Relaxed structures from a DFT study of atomic Cl adsorbed on Si-terminated tetragonal MoSi2(112) precovered with 7.3 N per nm²

They can include metastable forms and reference structures, such as a clean host or a free molecule. Learned potentials proposed many of the starting structures, and made any amorphous part.

A slab (ClMo24N9Si60), relaxed in rev-vdW-DF2 with the first 48 atoms held:
94
Lattice="12.8556 0 0 -3.222 9.6417 0 0 0 25" pbc="T T F"
Si 3.178 3.18 6
Si 9.606 3.18 6
Si -0.039 6.394 6
Si 6.389 6.394 6
Si 3.172 9.608 6
Si 9.6 9.608 6
Si 5.609 2.397 6.673
Si 12.036 2.397 6.673
Si 2.392 5.611 6.673
Si 8.82 5.611 6.673
Si -0.825 8.825 6.673
Si 5.603 8.825 6.673
Mo 1.581 1.583 7.321
Mo 8.009 1.583 7.321
Mo 4.793 4.797 7.321
Mo 11.22 4.797 7.321
Mo 1.576 8.011 7.321
Mo 8.004 8.011 7.321
Si 3.982 0.769 7.968
Si 10.41 0.769 7.968
Si 0.765 3.983 7.968
Si 7.193 3.983 7.968
Si 3.977 7.197 7.968
Si 10.404 7.197 7.968
Si 3.196 3.199 8.641
Si 9.624 3.199 8.641
Si -0.02 6.413 8.641
Si 6.407 6.413 8.641
Si 3.191 9.627 8.641
Si 9.619 9.627 8.641
Mo 5.597 2.385 9.289
Mo 12.024 2.385 9.289
Mo 2.38 5.599 9.289
Mo 8.808 5.599 9.289
Mo -0.836 8.813 9.289
Mo 5.591 8.813 9.289
Si 1.57 1.571 9.937
Si 7.997 1.571 9.937
Si 4.781 4.785 9.937
Si 11.209 4.785 9.937
Si 1.564 7.999 9.937
Si 7.992 7.999 9.937
Si 4 0.787 10.609
Si 10.428 0.787 10.609
Si 0.784 4.001 10.609
Si 7.212 4.001 10.609
Si 3.995 7.215 10.609
Si 10.423 7.215 10.609
Mo 3.172 3.176 11.233
Mo 6.414 6.407 11.246
Mo 9.582 3.226 11.316
Mo 0.009 6.389 11.327
Mo 9.607 9.613 11.253
Mo 3.183 9.621 11.365
Si 5.577 2.378 11.922
Si 12.006 2.412 11.926
Si 2.408 5.584 11.911
Si 8.808 5.685 11.851
Si -0.803 8.784 11.894
Si 5.625 8.826 11.949
Si 1.574 1.571 12.431
Si 4.795 4.825 12.386
Si 8.052 8.061 12.539
Si -1.558 4.865 12.64
Si 8.066 1.653 12.721
Si 1.658 8.043 12.749
Mo 3.95 0.81 13.205
Mo 10.476 0.835 13.234
Mo 0.799 3.909 13.202
Mo 7.103 4.091 13.201
Mo -2.42 7.244 13.17
Mo 4.049 7.18 13.184
Si -3.054 9.455 13.825
Si 9.504 3.707 13.89
Si 6.07 6.128 14.031
Si 0.315 6.245 14.029
Si 6.515 0.146 14.06
Si 2.803 2.791 14.076
Si -0.704 8.829 14.483
Si -0.808 2.489 14.632
Si 5.399 2.916 14.59
N 8.496 4.92 14.57
Si 6.049 8.737 14.626
Si 3.172 5.406 14.704
N 12.107 0.767 14.833
N 10.323 2.526 14.76
N -0.881 7.164 14.811
N 5.437 1.208 14.874
N 1.466 5.315 14.879
N 4.333 8.69 14.868
N 3.877 3.789 15.047
N 6.986 7.23 15.025
Si 8.688 6.621 15.06
Cl 9.33 6.731 17.022

A slab (ClMo24N9Si60), relaxed in rev-vdW-DF2 with the first 48 atoms held:
94
Lattice="12.8556 0 0 -3.222 9.6417 0 0 0 25" pbc="T T F"
Si 3.178 3.18 6
Si 9.606 3.18 6
Si -0.039 6.394 6
Si 6.389 6.394 6
Si 3.172 9.608 6
Si 9.6 9.608 6
Si 5.609 2.397 6.673
Si 12.036 2.397 6.673
Si 2.392 5.611 6.673
Si 8.82 5.611 6.673
Si -0.825 8.825 6.673
Si 5.603 8.825 6.673
Mo 1.581 1.583 7.321
Mo 8.009 1.583 7.321
Mo 4.793 4.797 7.321
Mo 11.22 4.797 7.321
Mo 1.576 8.011 7.321
Mo 8.004 8.011 7.321
Si 3.982 0.769 7.968
Si 10.41 0.769 7.968
Si 0.765 3.983 7.968
Si 7.193 3.983 7.968
Si 3.977 7.197 7.968
Si 10.404 7.197 7.968
Si 3.196 3.199 8.641
Si 9.624 3.199 8.641
Si -0.02 6.413 8.641
Si 6.407 6.413 8.641
Si 3.191 9.627 8.641
Si 9.619 9.627 8.641
Mo 5.597 2.385 9.289
Mo 12.024 2.385 9.289
Mo 2.38 5.599 9.289
Mo 8.808 5.599 9.289
Mo -0.836 8.813 9.289
Mo 5.591 8.813 9.289
Si 1.57 1.571 9.937
Si 7.997 1.571 9.937
Si 4.781 4.785 9.937
Si 11.209 4.785 9.937
Si 1.564 7.999 9.937
Si 7.992 7.999 9.937
Si 4 0.787 10.609
Si 10.428 0.787 10.609
Si 0.784 4.001 10.609
Si 7.212 4.001 10.609
Si 3.995 7.215 10.609
Si 10.423 7.215 10.609
Mo 3.166 3.173 11.234
Mo 6.419 6.4 11.25
Mo 9.595 3.232 11.334
Mo -0.007 6.384 11.319
Mo 3.189 9.625 11.346
Mo 9.601 9.621 11.259
Si 5.572 2.39 11.939
Si 12.002 2.423 11.882
Si 2.415 5.584 11.888
Si 8.825 5.669 11.875
Si -0.804 8.792 11.928
Si 5.612 8.785 11.94
Si 1.61 1.543 12.441
Si 4.762 4.815 12.391
Si 8.064 8.08 12.523
Si 8.04 1.653 12.685
Si -1.588 4.915 12.727
Si 1.645 8.075 12.651
Mo 3.972 0.779 13.183
Mo 10.427 0.808 13.183
Mo 0.843 3.92 13.203
Mo 7.094 4.062 13.18
Mo 4.043 7.179 13.181
Mo -2.387 7.31 13.27
Si 12.665 0.222 13.829
Si 6.566 0.102 14.026
Si 2.869 2.785 14.048
Si 9.462 3.556 13.954
Si 0.507 6.285 13.965
Si 6.003 6.051 14.071
Si -0.814 2.554 14.48
Si 5.46 2.82 14.591
Si -0.699 8.871 14.624
N 8.498 4.73 14.745
N 1.713 5.307 14.679
Si 6.121 8.711 14.654
N 10.375 2.41 14.804
Si 8.625 6.447 14.784
N -0.7 7.143 14.77
N 4.388 8.622 14.809
N -2.413 8.989 14.828
N 5.489 1.118 14.882
N 6.981 7.146 15.043
N 3.96 3.693 15.056
Si 3.41 5.39 15.096
Cl 3.654 6.076 17.032

A slab (ClMo24N9Si60), relaxed in rev-vdW-DF2 with the first 48 atoms held:
94
Lattice="12.8556 0 0 -3.222 9.6417 0 0 0 25" pbc="T T F"
Si 3.178 3.18 6
Si 9.606 3.18 6
Si -0.039 6.394 6
Si 6.389 6.394 6
Si 3.172 9.608 6
Si 9.6 9.608 6
Si 5.609 2.397 6.673
Si 12.036 2.397 6.673
Si 2.392 5.611 6.673
Si 8.82 5.611 6.673
Si -0.825 8.825 6.673
Si 5.603 8.825 6.673
Mo 1.581 1.583 7.321
Mo 8.009 1.583 7.321
Mo 4.793 4.797 7.321
Mo 11.22 4.797 7.321
Mo 1.576 8.011 7.321
Mo 8.004 8.011 7.321
Si 3.982 0.769 7.968
Si 10.41 0.769 7.968
Si 0.765 3.983 7.968
Si 7.193 3.983 7.968
Si 3.977 7.197 7.968
Si 10.404 7.197 7.968
Si 3.196 3.199 8.641
Si 9.624 3.199 8.641
Si -0.02 6.413 8.641
Si 6.407 6.413 8.641
Si 3.191 9.627 8.641
Si 9.619 9.627 8.641
Mo 5.597 2.385 9.289
Mo 12.024 2.385 9.289
Mo 2.38 5.599 9.289
Mo 8.808 5.599 9.289
Mo -0.836 8.813 9.289
Mo 5.591 8.813 9.289
Si 1.57 1.571 9.937
Si 7.997 1.571 9.937
Si 4.781 4.785 9.937
Si 11.209 4.785 9.937
Si 1.564 7.999 9.937
Si 7.992 7.999 9.937
Si 4 0.787 10.609
Si 10.428 0.787 10.609
Si 0.784 4.001 10.609
Si 7.212 4.001 10.609
Si 3.995 7.215 10.609
Si 10.423 7.215 10.609
Mo 3.168 3.18 11.22
Mo 9.607 9.609 11.244
Mo 9.589 3.219 11.322
Mo -0.001 6.388 11.325
Mo 6.416 6.414 11.255
Mo 3.194 9.612 11.36
Si 5.571 2.378 11.937
Si 12.006 2.418 11.922
Si 2.41 5.579 11.903
Si 8.815 5.676 11.863
Si -0.793 8.792 11.904
Si 5.622 8.828 11.936
Si 1.589 1.578 12.415
Si 4.793 4.816 12.372
Si 8.059 8.087 12.522
Si 8.069 1.645 12.727
Si -1.557 4.859 12.672
Si 1.65 8.065 12.734
Mo 3.936 0.793 13.174
Mo 10.484 0.829 13.235
Mo 0.807 3.905 13.214
Mo 7.088 4.065 13.187
Mo 4.047 7.173 13.194
Mo -2.386 7.26 13.216
Si -2.981 9.497 13.786
Si 9.486 3.675 13.921
Si 6.04 6.089 14.047
Si 0.367 6.278 13.995
Si 6.52 0.135 14.056
Si 2.755 2.708 14.168
Si -0.794 2.484 14.633
Si 5.389 2.862 14.574
Si 6.071 8.726 14.633
N 8.483 4.834 14.686
Si 3.195 5.359 14.698
N 12.131 0.761 14.793
N 10.337 2.498 14.765
Si 8.643 6.555 14.821
N -0.822 7.184 14.77
N 4.35 8.67 14.846
Si -0.65 8.902 14.756
N 5.429 1.161 14.89
N 1.486 5.312 14.853
N 3.872 3.741 15.055
N 6.98 7.186 15.053
Cl -1.113 9.58 16.682

A slab (Mo24N9Si60), relaxed in rev-vdW-DF2 with the first 48 atoms held:
93
Lattice="12.8556 0 0 -3.222 9.6417 0 0 0 25" pbc="T T F"
Si 3.178 3.18 6
Si 9.606 3.18 6
Si -0.039 6.394 6
Si 6.389 6.394 6
Si 3.172 9.608 6
Si 9.6 9.608 6
Si 5.609 2.397 6.673
Si 12.036 2.397 6.673
Si 2.392 5.611 6.673
Si 8.82 5.611 6.673
Si -0.825 8.825 6.673
Si 5.603 8.825 6.673
Mo 1.581 1.583 7.321
Mo 8.009 1.583 7.321
Mo 4.793 4.797 7.321
Mo 11.22 4.797 7.321
Mo 1.576 8.011 7.321
Mo 8.004 8.011 7.321
Si 3.982 0.769 7.968
Si 10.41 0.769 7.968
Si 0.765 3.983 7.968
Si 7.193 3.983 7.968
Si 3.977 7.197 7.968
Si 10.404 7.197 7.968
Si 3.196 3.199 8.641
Si 9.624 3.199 8.641
Si -0.02 6.413 8.641
Si 6.407 6.413 8.641
Si 3.191 9.627 8.641
Si 9.619 9.627 8.641
Mo 5.597 2.385 9.289
Mo 12.024 2.385 9.289
Mo 2.38 5.599 9.289
Mo 8.808 5.599 9.289
Mo -0.836 8.813 9.289
Mo 5.591 8.813 9.289
Si 1.57 1.571 9.937
Si 7.997 1.571 9.937
Si 4.781 4.785 9.937
Si 11.209 4.785 9.937
Si 1.564 7.999 9.937
Si 7.992 7.999 9.937
Si 4 0.787 10.609
Si 10.428 0.787 10.609
Si 0.784 4.001 10.609
Si 7.212 4.001 10.609
Si 3.995 7.215 10.609
Si 10.423 7.215 10.609
Mo 3.172 3.173 11.232
Mo 6.412 6.416 11.245
Mo 9.589 3.216 11.32
Mo -0.007 6.394 11.332
Mo 9.612 9.609 11.254
Mo 3.184 9.618 11.368
Si 5.584 2.381 11.924
Si 12.003 2.418 11.93
Si 2.402 5.579 11.921
Si 8.8 5.668 11.858
Si -0.794 8.791 11.884
Si 5.621 8.829 11.944
Si 1.576 1.578 12.43
Si 4.79 4.821 12.37
Si 8.049 8.085 12.509
Si 8.071 1.649 12.728
Si -1.575 4.861 12.661
Si 1.664 8.044 12.747
Mo 3.953 0.811 13.202
Mo 10.48 0.826 13.236
Mo 0.798 3.912 13.202
Mo 7.091 4.072 13.176
Mo 4.052 7.18 13.182
Mo -2.415 7.252 13.199
Si -3.014 9.486 13.809
Si 9.464 3.661 13.937
Si 6.038 6.098 14.036
Si 0.326 6.245 14.038
Si 6.51 0.151 14.065
Si 2.808 2.798 14.073
Si -0.688 8.849 14.485
Si -0.804 2.482 14.63
Si 5.412 2.927 14.606
Si 6.031 8.708 14.601
N 8.488 4.826 14.72
Si 3.156 5.405 14.698
N 12.124 0.759 14.83
N 10.328 2.49 14.77
Si 8.621 6.545 14.798
N -0.858 7.184 14.812
N 5.428 1.216 14.871
N 1.458 5.324 14.916
N 4.317 8.69 14.878
N 3.878 3.794 15.048
N 6.972 7.185 15.059
